Relaxed structures from a DFT study of the Lomer edge dislocation in BN (F-43m)

They can include metastable forms and reference structures, such as a clean host or a free molecule. Learned potentials proposed many of the starting structures, and made any amorphous part.

A clean dipole's atoms and cell (140 B and 140 N atoms, net moment 2 μB), relaxed in r2SCAN:
280
Lattice="12.9632 -12.8781 -1.2763 12.8449 12.8781 1.2763 0 0 5.1053" pbc="T T T"
B 12.972 -12.42 0
N 11.811 -11.463 0
B 13.342 -8.754 0
B 15.916 -8.772 0
B 10.808 -8.702 0.001
N 12.135 -7.817 0
N 14.696 -7.836 0
N 17.29 -7.841 0
N 9.615 -7.741 0.002
B 5.865 -5.068 -0.007
B 8.435 -5.093 -0.007
B 10.997 -5.119 -0.009
B 13.545 -5.139 -0.001
B 16.135 -5.13 0.001
B 18.765 -5.08 0.002
N 4.635 -4.172 -0.012
N 7.196 -4.206 -0.01
N 9.76 -4.224 -0.015
N 12.303 -4.22 -0.003
N 14.865 -4.231 0
N 17.497 -4.164 0.002
N 20.122 -4.094 0.004
B 13.605 -1.55 0
B 16.145 -1.586 -0.007
B 11.058 -1.544 0
B 3.619 -1.406 0
B 18.82 -1.412 0.006
B 24.303 -1.371 0
B 21.679 -1.316 0.001
N 17.364 -0.662 -0.026
N 9.812 -0.628 0.007
N 12.351 -0.623 -0.001
N 14.888 -0.636 0.001
N 2.448 -0.463 0
N 4.973 -0.516 0.008
N 23.144 -0.406 0.001
N 20.575 -0.277 0
B 8.553 -1.574 0.073
B 6.072 -1.521 0.07
N 7.351 -0.822 0.56
B 18.664 1.096 0.877
B 11.91 -10.563 1.276
B 14.455 -10.593 1.277
N 15.833 -9.665 1.278
N 10.737 -9.6 1.276
N 13.265 -9.648 1.276
B 9.652 -6.86 1.276
B 12.186 -6.924 1.276
B 14.749 -6.946 1.276
B 17.351 -6.944 1.277
B 7.081 -6.825 1.276
N 8.407 -5.965 1.275
N 10.964 -5.993 1.275
N 13.511 -6.026 1.276
N 16.104 -6.016 1.277
N 18.712 -5.982 1.277
B 7.219 -3.359 1.275
B 9.802 -3.381 1.275
B 14.879 -3.352 1.279
B 4.674 -3.303 1.275
B 12.32 -3.336 1.276
B 17.499 -3.288 1.281
B 20.187 -3.183 1.278
N 5.952 -2.497 1.275
N 8.604 -2.539 1.275
N 11.075 -2.432 1.275
N 13.617 -2.433 1.276
N 16.186 -2.436 1.28
N 3.511 -2.326 1.275
N 18.887 -2.249 1.284
N 21.575 -2.233 1.278
B 17.515 0.138 1.285
B 9.696 0.209 1.275
B 12.298 0.223 1.275
B 14.888 0.217 1.272
B 2.561 0.439 1.276
B 5.115 0.401 1.276
B 23.283 0.496 1.277
B 20.786 0.609 1.285
N 1.389 1.389 1.276
N 3.944 1.366 1.276
N 6.423 1.371 1.276
N 9.429 1.524 1.276
N 22.164 1.486 1.279
N 12.119 1.553 1.274
N 14.767 1.563 1.27
N 17.299 1.657 1.271
N 19.847 1.769 1.299
B 5.558 4.078 1.276
B 8.158 4.081 1.276
B 10.823 4.172 1.275
B 13.438 4.207 1.274
B 16.009 4.262 1.278
B 18.573 4.317 1.284
B 21.158 4.298 1.284
N 6.928 5.041 1.277
N 9.549 5.076 1.276
N 12.177 5.115 1.275
N 14.759 5.139 1.274
N 17.32 5.173 1.275
N 19.899 5.173 1.278
B 8.406 7.828 1.278
B 11.008 7.833 1.276
B 13.598 7.842 1.274
B 16.155 7.833 1.268
N 9.773 8.776 1.277
N 12.374 8.765 1.275
N 14.944 8.756 1.274
B 13.917 11.492 1.276
N 12.742 12.437 1.276
N 7.352 -0.822 1.991
N 9.615 -7.741 2.55
B 8.553 -1.574 2.477
B 6.072 -1.521 2.48
N 9.815 -0.628 2.544
N 14.911 -0.631 2.546
N 4.973 -0.516 2.543
B 14.712 2.399 2.542
B 17.273 2.497 2.524
B 19.825 2.6 2.548
N 13.437 3.313 2.55
B 14.785 6.038 2.55
B 12.973 -12.42 2.552
N 11.811 -11.463 2.552
B 13.342 -8.754 2.552
B 15.915 -8.771 2.553
B 10.808 -8.701 2.551
N 12.135 -7.816 2.552
N 14.695 -7.835 2.553
N 17.289 -7.841 2.553
B 5.865 -5.068 2.557
B 8.434 -5.094 2.558
B 10.996 -5.119 2.561
B 13.544 -5.141 2.552
B 16.134 -5.131 2.553
B 18.765 -5.081 2.554
N 4.635 -4.172 2.562
N 7.196 -4.206 2.561
N 9.76 -4.224 2.566
N 12.302 -4.221 2.554
N 14.862 -4.235 2.551
N 17.495 -4.167 2.554
N 20.121 -4.092 2.554
B 13.613 -1.551 2.55
B 16.176 -1.571 2.557
B 11.061 -1.544 2.55
B 3.619 -1.407 2.551
B 18.894 -1.374 2.566
B 24.298 -1.372 2.553
B 21.667 -1.322 2.556
N 12.359 -0.622 2.551
N 17.452 -0.613 2.588
N 2.447 -0.463 2.552
N 23.133 -0.407 2.553
N 20.528 -0.295 2.562
B 6.696 2.136 2.589
B 4.069 2.261 2.558
B 9.428 2.324 2.553
B 12.093 2.383 2.551
B 22.256 2.398 2.553
N 5.472 3.183 2.553
N 8.123 3.193 2.557
N 10.81 3.291 2.552
N 16.012 3.362 2.552
N 18.554 3.433 2.553
N 21.114 3.42 2.553
B 6.989 5.946 2.553
B 9.591 5.974 2.552
B 12.205 6.011 2.551
B 17.348 6.059 2.551
N 8.346 6.92 2.554
N 10.956 6.931 2.552
N 13.549 6.944 2.55
N 16.112 6.946 2.551
N 18.678 6.933 2.551
B 9.841 9.685 2.554
B 12.445 9.666 2.552
B 15.014 9.659 2.552
N 11.239 10.605 2.553
N 13.817 10.59 2.552
B 11.912 -10.563 3.829
B 14.455 -10.593 3.828
N 15.833 -9.665 3.828
N 10.739 -9.6 3.829
N 13.266 -9.648 3.829
B 9.651 -6.867 3.828
B 12.188 -6.929 3.829
B 14.75 -6.946 3.829
B 17.351 -6.944 3.83
B 7.08 -6.831 3.828
N 8.407 -5.974 3.828
N 10.97 -6.004 3.828
N 13.513 -6.027 3.829
N 16.104 -6.015 3.83
N 18.712 -5.981 3.83
B 14.875 -3.356 3.825
B 4.706 -3.255 3.828
B 7.227 -3.296 3.828
B 9.76 -3.314 3.828
B 12.313 -3.335 3.828
B 17.493 -3.295 3.829
B 20.19 -3.185 3.835
N 16.173 -2.45 3.823
N 6.058 -2.356 3.828
N 8.501 -2.382 3.828
N 11.06 -2.421 3.828
N 13.612 -2.432 3.827
N 3.526 -2.315 3.828
N 18.906 -2.257 3.835
N 21.579 -2.235 3.832
B 17.258 0.148 3.835
B 9.666 0.191 3.828
B 12.294 0.223 3.828
B 14.883 0.206 3.827
B 2.572 0.441 3.829
B 5.19 0.405 3.829
B 23.28 0.496 3.829
B 20.785 0.599 3.836
N 6.515 1.278 3.829
N 1.393 1.389 3.829
N 3.962 1.355 3.829
N 9.444 1.514 3.828
N 22.157 1.486 3.827
N 12.13 1.554 3.827
N 14.769 1.555 3.823
N 17.353 1.613 3.794
N 19.834 1.759 3.804
B 5.558 4.08 3.829
B 8.162 4.087 3.829
B 10.823 4.173 3.828
B 13.438 4.208 3.825
B 16.009 4.264 3.817
B 18.574 4.316 3.823
B 21.157 4.297 3.821
N 6.928 5.043 3.829
N 9.549 5.077 3.829
N 12.177 5.115 3.827
N 14.758 5.142 3.823
N 17.321 5.174 3.825
N 19.899 5.174 3.826
B 8.406 7.828 3.83
B 11.008 7.833 3.829
B 13.598 7.842 3.828
B 16.155 7.833 3.833
N 9.773 8.776 3.829
N 12.374 8.765 3.828
N 14.944 8.756 3.829
B 13.916 11.492 3.828
N 12.739 12.437 3.829
B 18.641 1.344 4.352
B 6.696 2.136 5.068
B 4.069 2.261 5.1
B 9.427 2.324 5.103
B 12.089 2.383 5.103
B 14.698 2.397 5.104
B 22.264 2.396 5.105
B 17.209 2.517 5.146
B 19.884 2.645 5.143
N 5.472 3.183 5.105
N 8.123 3.193 5.101
N 10.809 3.291 5.103
N 13.433 3.314 5.101
N 15.993 3.375 5.089
N 18.561 3.449 5.104
N 21.136 3.436 5.103
B 6.989 5.946 5.106
B 9.591 5.974 5.105
B 12.206 6.011 5.104
B 14.784 6.034 5.102
B 17.347 6.054 5.103
N 8.346 6.921 5.106
N 10.955 6.931 5.105
N 13.548 6.942 5.104
N 16.106 6.937 5.103
N 18.677 6.924 5.104
B 9.842 9.684 5.106
B 12.446 9.666 5.105
B 15.018 9.658 5.104
N 11.241 10.605 5.105
N 13.822 10.591 5.105

A clean dipole's atoms and cell (140 B and 140 N atoms), relaxed in r2SCAN:
280
Lattice="13.2676 -12.8272 -1.3126 12.5271 12.8272 1.2851 0 0 5.1053" pbc="T T T"
B 19.161 -1.401 -0.063
B 13.115 -12.382 -0.025
N 14.493 -11.455 -0.025
N 11.934 -11.448 -0.024
B 10.832 -8.712 -0.014
B 13.383 -8.707 -0.02
B 15.969 -8.698 -0.024
N 9.608 -7.786 -0.006
N 12.141 -7.802 -0.015
N 14.714 -7.769 -0.021
N 17.315 -7.772 -0.022
B 5.761 -5.158 0.004
B 8.316 -5.189 0
B 10.852 -5.145 -0.006
B 13.397 -5.047 -0.013
B 16.005 -4.96 -0.024
B 18.685 -4.985 -0.034
N 7.025 -4.34 0.002
N 9.555 -4.3 -0.002
N 4.524 -4.214 0.005
N 12.063 -4.194 -0.007
N 14.646 -4.079 -0.015
N 20.056 -4.097 -0.042
N 17.333 -3.978 -0.032
B 8.317 -1.926 0.001
B 5.74 -1.724 0.005
B 10.524 -1.592 0
B 3.45 -1.456 0.007
B 12.971 -1.405 -0.002
B 21.6 -1.36 -0.025
B 24.17 -1.393 -0.021
B 15.643 -1.258 -0.008
N 9.179 -0.812 0.002
N 2.32 -0.475 0.008
N 4.897 -0.542 0.006
N 11.518 -0.525 0.001
N 22.98 -0.454 -0.02
N 20.371 -0.405 -0.034
N 13.949 -0.348 0
N 16.39 -0.053 -0.006
N 7.356 0.238 0.798
B 17.327 -6.836 1.249
N 18.657 -5.906 1.245
B 20.118 -3.182 1.23
B 17.331 -3.063 1.237
N 21.507 -2.278 1.245
N 18.851 -2.177 1.19
B 8.826 0.073 1.24
N 6.418 1.247 1.215
B 11.995 -10.541 1.255
B 14.559 -10.545 1.252
N 10.796 -9.611 1.261
N 13.345 -9.616 1.255
N 15.934 -9.62 1.251
B 9.608 -6.916 1.272
B 12.149 -6.902 1.263
B 14.718 -6.849 1.256
N 8.336 -6.032 1.277
N 10.876 -6.023 1.269
N 13.428 -5.959 1.261
N 16.032 -5.885 1.253
B 7.005 -3.49 1.259
B 9.509 -3.442 1.283
B 4.549 -3.336 1.282
B 11.99 -3.299 1.277
B 14.582 -3.16 1.262
N 8.193 -2.617 1.27
N 5.845 -2.497 1.259
N 10.635 -2.46 1.283
N 3.398 -2.341 1.284
N 13.132 -2.312 1.271
N 15.78 -2.155 1.264
B 2.416 0.432 1.288
B 4.999 0.362 1.291
B 11.323 0.357 1.28
B 13.786 0.517 1.273
B 23.09 0.466 1.261
B 20.504 0.563 1.276
B 16.193 0.781 1.251
N 3.813 1.337 1.285
N 9.75 1.251 1.276
N 12.321 1.419 1.284
N 21.949 1.414 1.262
N 14.769 1.585 1.284
N 19.55 1.617 1.284
N 17.135 1.819 1.324
B 8.012 3.977 1.279
B 5.331 4.094 1.29
B 10.692 4.074 1.285
B 13.265 4.195 1.289
B 20.85 4.179 1.28
B 15.776 4.285 1.296
B 18.334 4.276 1.293
N 9.322 4.949 1.283
N 6.677 4.988 1.286
N 11.933 5.049 1.287
N 14.482 5.145 1.292
N 17.038 5.149 1.293
N 19.606 5.109 1.288
B 8.065 7.76 1.278
B 10.658 7.755 1.286
B 13.229 7.787 1.29
B 15.768 7.759 1.291
N 9.408 8.686 1.284
N 11.988 8.695 1.289
N 14.543 8.696 1.291
B 13.463 11.425 1.293
N 12.283 12.364 1.294
B 13.111 -12.383 2.526
N 14.49 -11.455 2.527
N 11.925 -11.449 2.53
B 10.833 -8.711 2.539
B 13.384 -8.707 2.533
B 15.969 -8.698 2.526
N 9.608 -7.787 2.546
N 12.142 -7.802 2.538
N 14.713 -7.769 2.531
N 17.315 -7.772 2.52
B 10.854 -5.146 2.546
B 13.399 -5.049 2.54
B 16.006 -4.957 2.529
B 18.683 -4.979 2.52
N 12.068 -4.199 2.545
N 14.648 -4.078 2.538
N 20.046 -4.084 2.514
N 17.344 -3.969 2.521
B 24.176 -1.391 2.532
B 15.542 -1.252 2.544
B 21.596 -1.345 2.522
B 18.987 -1.248 2.45
N 22.996 -0.452 2.533
N 20.43 -0.388 2.522
B 21.994 2.323 2.539
B 19.543 2.465 2.5
B 17.097 2.615 2.538
B 8.31 -5.181 2.552
B 5.766 -5.148 2.557
N 7.022 -4.314 2.555
N 9.55 -4.297 2.551
N 4.532 -4.203 2.558
B 7.904 -1.741 2.555
B 6.117 -1.627 2.557
B 10.43 -1.555 2.553
B 3.519 -1.434 2.559
B 12.961 -1.417 2.551
N 8.994 -0.729 2.555
N 2.344 -0.474 2.561
N 4.97 -0.538 2.559
N 11.476 -0.519 2.554
N 13.975 -0.377 2.554
B 17.819 -0.154 2.642
N 16.355 -0.05 2.573
B 9.616 2.117 2.557
B 6.642 2.153 2.559
B 3.894 2.25 2.561
B 12.192 2.306 2.558
B 14.671 2.459 2.559
N 8.007 3.023 2.558
N 5.314 3.127 2.56
N 10.752 3.163 2.559
N 13.323 3.308 2.563
N 20.835 3.311 2.561
N 18.351 3.444 2.567
N 15.802 3.451 2.577
B 6.703 5.92 2.558
B 9.324 5.88 2.559
B 19.59 5.949 2.565
B 11.924 5.952 2.563
B 14.477 6.01 2.569
B 17.027 5.989 2.57
N 8.031 6.839 2.557
N 10.631 6.84 2.562
N 18.298 6.829 2.568
N 13.204 6.896 2.566
N 15.755 6.892 2.569
B 9.462 9.604 2.561
B 12.039 9.598 2.567
B 14.588 9.588 2.57
N 10.829 10.526 2.566
N 13.394 10.525 2.569
B 18.256 1.01 3.675
B 11.995 -10.54 3.808
B 14.558 -10.544 3.805
N 10.797 -9.61 3.811
N 13.344 -9.616 3.807
N 15.927 -9.619 3.803
B 9.608 -6.917 3.822
B 12.149 -6.902 3.816
B 14.719 -6.85 3.809
B 17.331 -6.84 3.801
N 8.336 -6.032 3.826
N 10.876 -6.023 3.821
N 13.428 -5.959 3.815
N 16.034 -5.888 3.805
N 18.658 -5.909 3.797
B 9.509 -3.442 3.82
B 4.549 -3.336 3.834
B 11.989 -3.299 3.818
B 14.579 -3.16 3.819
B 20.117 -3.178 3.787
B 17.329 -3.061 3.8
N 8.194 -2.617 3.837
N 10.635 -2.459 3.82
N 3.398 -2.341 3.834
N 13.131 -2.312 3.824
N 21.504 -2.277 3.799
N 15.772 -2.158 3.814
N 18.824 -2.157 3.789
B 2.415 0.432 3.835
B 4.998 0.362 3.827
B 11.32 0.358 3.831
B 13.773 0.52 3.841
B 20.559 0.535 3.798
B 23.085 0.462 3.811
N 9.754 1.25 3.838
N 3.812 1.337 3.837
N 12.326 1.417 3.831
N 21.92 1.405 3.818
N 14.767 1.592 3.844
B 8.012 3.977 3.838
B 5.331 4.094 3.83
B 10.692 4.073 3.835
B 13.267 4.193 3.841
B 20.848 4.177 3.836
B 18.336 4.267 3.848
N 9.322 4.949 3.834
N 6.677 4.988 3.83
N 11.933 5.049 3.839
N 14.482 5.143 3.846
N 17.04 5.144 3.846
N 19.605 5.106 3.841
B 8.065 7.763 3.832
B 10.658 7.755 3.839
B 13.229 7.786 3.843
B 15.769 7.762 3.844
N 9.406 8.686 3.837
N 11.987 8.694 3.842
N 14.542 8.694 3.844
B 13.476 11.426 3.846
N 12.294 12.365 3.847
B 7.005 -3.49 3.852
N 5.845 -2.496 3.855
B 8.826 0.073 3.871
B 16.096 0.794 3.879
N 6.418 1.248 3.901
N 19.523 1.604 3.861
N 17.126 1.834 3.881
B 15.778 4.281 3.852
N 7.356 0.24 4.315
B 9.635 2.115 5.111
B 3.882 2.257 5.114
B 6.526 2.271 5.111
B 12.196 2.303 5.113
B 21.994 2.325 5.105
B 14.669 2.464 5.128
N 7.967 3.062 5.111
N 5.273 3.183 5.113
N 10.753 3.167 5.112
N 13.322 3.309 5.117
N 20.838 3.314 5.108
N 15.808 3.446 5.129
N 18.356 3.444 5.129
B 6.704 5.917 5.11
B 9.325 5.879 5.111
B 19.59 5.949 5.115
B 11.924 5.952 5.116
B 14.477 6.011 5.12
B 17.027 5.99 5.12
N 8.032 6.837 5.108
N 10.631 6.84 5.114
N 18.298 6.829 5.117
N 13.204 6.896 5.119
N 15.755 6.892 5.119
B 9.461 9.603 5.113
B 12.039 9.598 5.119
B 14.588 9.588 5.118
N 10.829 10.526 5.119
N 13.394 10.524 5.121
B 19.54 2.455 5.168
B 17.122 2.601 5.189

A clean dipole's atoms and cell (140 B and 140 N atoms), relaxed in r2SCAN:
280
Lattice="13.7572 -12.8215 -1.2582 12.0661 12.8215 1.2937 0 0 5.1053" pbc="T T T"
B 13.546 -12.362 0.027
N 12.301 -11.435 0.026
N 14.868 -11.447 0.028
B 11.098 -8.689 0.027
B 13.662 -8.709 0.03
B 16.245 -8.714 0.031
N 12.388 -7.792 0.029
N 14.964 -7.792 0.031
N 17.55 -7.792 0.033
N 9.838 -7.749 0.026
B 5.962 -5.081 0.016
B 8.54 -5.083 0.022
B 11.118 -5.082 0.027
B 13.674 -5.094 0.031
B 16.291 -5.068 0.035
B 18.909 -5.042 0.039
N 4.706 -4.16 0.009
N 7.257 -4.19 0.018
N 9.834 -4.177 0.027
N 12.379 -4.165 0.028
N 14.95 -4.197 0.033
N 17.613 -4.117 0.039
N 20.237 -4.117 0.042
B 6.02 -1.465 -0.003
B 8.504 -1.526 0.002
B 13.624 -1.458 0.038
B 3.532 -1.387 0.006
B 18.993 -1.386 0.046
B 21.634 -1.36 0.042
B 24.23 -1.371 0.044
N 2.299 -0.465 0.009
N 4.84 -0.508 0.005
N 9.702 -0.54 0.045
N 12.382 -0.485 0.038
N 14.968 -0.548 0.035
N 20.362 -0.403 0.038
N 22.984 -0.44 0.044
B 16.212 -1.54 0.061
B 11.051 -1.392 0.057
N 7.284 -0.712 0.091
N 17.499 -0.608 0.097
B 12.334 -10.526 1.304
B 14.903 -10.536 1.305
N 11.079 -9.596 1.303
N 13.639 -9.615 1.305
N 16.216 -9.624 1.304
B 9.835 -6.865 1.303
B 12.396 -6.893 1.306
B 14.978 -6.89 1.309
B 17.577 -6.89 1.311
N 8.545 -5.971 1.301
N 11.12 -5.972 1.306
N 13.678 -5.985 1.309
N 16.284 -5.965 1.311
N 18.88 -5.949 1.314
B 4.702 -3.27 1.287
B 7.253 -3.312 1.301
B 9.841 -3.294 1.306
B 12.37 -3.264 1.301
B 14.938 -3.315 1.301
B 17.623 -3.227 1.329
B 20.266 -3.206 1.311
N 6.001 -2.394 1.294
N 8.545 -2.426 1.317
N 13.631 -2.367 1.298
N 16.204 -2.425 1.308
N 3.49 -2.315 1.286
N 11.078 -2.33 1.307
N 19.004 -2.279 1.314
N 21.611 -2.271 1.314
N 7.394 -0.017 1.28
B 9.163 0.228 1.316
B 17.37 0.277 1.336
B 2.361 0.449 1.285
B 4.935 0.393 1.277
B 14.984 0.4 1.301
B 12.441 0.498 1.301
B 20.491 0.522 1.315
B 23.053 0.474 1.319
N 6.331 1.2 1.284
N 3.699 1.349 1.287
N 13.911 1.392 1.299
N 16.48 1.426 1.29
N 21.827 1.416 1.315
N 9.143 1.635 1.308
N 11.468 1.572 1.302
N 19.381 1.555 1.313
B 5.077 4.084 1.29
B 7.647 4.107 1.297
B 10.263 4.195 1.302
B 12.838 4.175 1.303
B 15.401 4.166 1.304
B 18.006 4.191 1.308
B 20.625 4.201 1.315
N 6.377 5.038 1.295
N 8.965 5.073 1.3
N 11.576 5.102 1.302
N 14.147 5.08 1.305
N 16.715 5.066 1.309
N 19.315 5.076 1.315
B 7.746 7.786 1.3
B 10.333 7.798 1.301
B 12.913 7.8 1.303
B 15.468 7.771 1.303
N 9.071 8.714 1.301
N 11.656 8.715 1.302
N 14.225 8.702 1.303
B 13.045 11.447 1.303
N 11.802 12.37 1.303
B 5.913 -1.561 2.533
B 16.631 2.371 2.544
B 19.365 2.464 2.521
N 5.053 3.171 2.545
B 13.547 -12.36 2.581
N 12.303 -11.435 2.581
N 14.86 -11.447 2.581
B 11.095 -8.691 2.58
B 13.662 -8.71 2.582
B 16.248 -8.718 2.583
N 9.831 -7.757 2.578
N 12.386 -7.793 2.581
N 14.965 -7.793 2.584
N 17.556 -7.801 2.586
B 5.96 -5.085 2.569
B 8.543 -5.086 2.577
B 11.121 -5.08 2.583
B 13.678 -5.088 2.586
B 16.29 -5.067 2.588
B 18.909 -5.042 2.592
N 4.7 -4.166 2.566
N 7.258 -4.2 2.572
N 9.842 -4.18 2.583
N 12.385 -4.159 2.584
N 14.958 -4.186 2.588
N 17.611 -4.124 2.592
N 20.227 -4.107 2.594
B 8.65 -1.651 2.583
B 16.019 -1.601 2.576
B 13.556 -1.46 2.563
B 3.524 -1.402 2.563
B 11.052 -1.405 2.564
B 19.274 -1.374 2.591
B 21.722 -1.351 2.594
B 24.254 -1.368 2.596
N 9.646 -0.55 2.593
N 14.79 -0.591 2.562
N 2.31 -0.465 2.562
N 4.883 -0.506 2.557
N 12.325 -0.492 2.57
N 16.927 -0.537 2.62
N 20.552 -0.412 2.596
N 23.033 -0.441 2.596
B 6.373 2.169 2.618
B 3.737 2.269 2.565
B 14.034 2.325 2.581
B 21.856 2.329 2.591
B 8.983 2.381 2.608
B 11.486 2.379 2.584
N 7.641 3.207 2.573
N 10.262 3.338 2.597
N 12.831 3.289 2.585
N 15.385 3.251 2.578
N 17.997 3.281 2.557
N 20.625 3.315 2.584
B 6.403 5.943 2.572
B 8.984 5.97 2.576
B 11.586 5.995 2.578
B 14.154 5.979 2.581
B 16.719 5.957 2.585
B 19.308 5.957 2.591
N 18.024 6.848 2.587
N 7.714 6.886 2.576
N 10.309 6.898 2.577
N 12.897 6.9 2.579
N 15.46 6.873 2.582
B 9.105 9.623 2.574
B 11.685 9.621 2.578
B 14.246 9.609 2.579
N 10.438 10.542 2.577
N 13.007 10.534 2.579
B 18.268 -0.203 2.708
B 18.244 1.154 3.565
B 4.707 -3.264 3.836
B 7.251 -3.312 3.841
N 6.03 -2.365 3.819
N 8.518 -2.418 3.846
N 3.494 -2.314 3.837
B 14.731 0.215 3.843
B 2.359 0.458 3.84
B 4.982 0.463 3.843
N 3.667 1.353 3.837
N 6.205 1.351 3.835
B 5.088 4.073 3.843
B 7.655 4.112 3.85
N 6.378 5.034 3.848
B 12.336 -10.525 3.857
B 14.904 -10.536 3.858
N 11.081 -9.593 3.857
N 13.64 -9.614 3.858
N 16.217 -9.625 3.861
B 9.835 -6.866 3.854
B 12.396 -6.894 3.858
B 14.978 -6.891 3.86
B 17.577 -6.89 3.863
N 8.545 -5.972 3.851
N 11.12 -5.974 3.856
N 13.678 -5.986 3.859
N 16.284 -5.965 3.862
N 18.88 -5.949 3.866
B 9.843 -3.289 3.86
B 12.371 -3.254 3.864
B 14.943 -3.306 3.875
B 17.622 -3.224 3.857
B 20.267 -3.206 3.879
N 13.639 -2.356 3.863
N 16.215 -2.413 3.88
N 11.075 -2.313 3.862
N 19 -2.284 3.882
N 21.612 -2.271 3.875
B 17.109 0.09 3.914
B 9.52 0.297 3.879
B 12.239 0.344 3.857
B 20.555 0.517 3.875
B 23.064 0.475 3.875
N 21.842 1.416 3.878
N 8.977 1.541 3.859
N 11.546 1.532 3.857
N 14.153 1.469 3.854
N 16.878 1.578 3.893
N 19.47 1.632 3.9
B 10.267 4.211 3.855
B 12.837 4.182 3.856
B 15.394 4.158 3.861
B 17.993 4.165 3.867
B 20.61 4.186 3.874
N 8.965 5.08 3.852
N 11.579 5.111 3.855
N 14.147 5.081 3.856
N 16.714 5.053 3.861
N 19.305 5.059 3.866
B 7.743 7.791 3.852
B 10.331 7.799 3.854
B 12.912 7.8 3.856
B 15.466 7.77 3.859
N 9.067 8.718 3.853
N 11.654 8.716 3.855
N 14.223 8.702 3.857
B 13.051 11.446 3.856
N 11.817 12.37 3.855
B 6.377 2.171 5.057
B 3.738 2.268 5.114
B 14.045 2.33 5.128
B 8.987 2.381 5.106
B 11.488 2.381 5.127
N 5.054 3.17 5.137
N 7.643 3.207 5.126
N 10.263 3.339 5.115
N 12.835 3.29 5.125
N 15.392 3.257 5.14
B 6.403 5.943 5.126
B 8.984 5.97 5.129
B 11.586 5.995 5.132
B 14.154 5.978 5.133
B 16.719 5.957 5.137
B 19.308 5.956 5.143
N 18.025 6.847 5.139
N 7.714 6.886 5.128
N 10.309 6.898 5.131
N 12.897 6.9 5.133
N 15.458 6.871 5.134
B 9.105 9.623 5.133
B 11.685 9.621 5.132
B 14.246 9.609 5.133
N 10.438 10.543 5.132
N 13.008 10.535 5.132
B 21.858 2.335 5.155
B 16.667 2.387 5.17
B 19.343 2.442 5.195
N 18.004 3.286 5.171
N 20.623 3.315 5.161
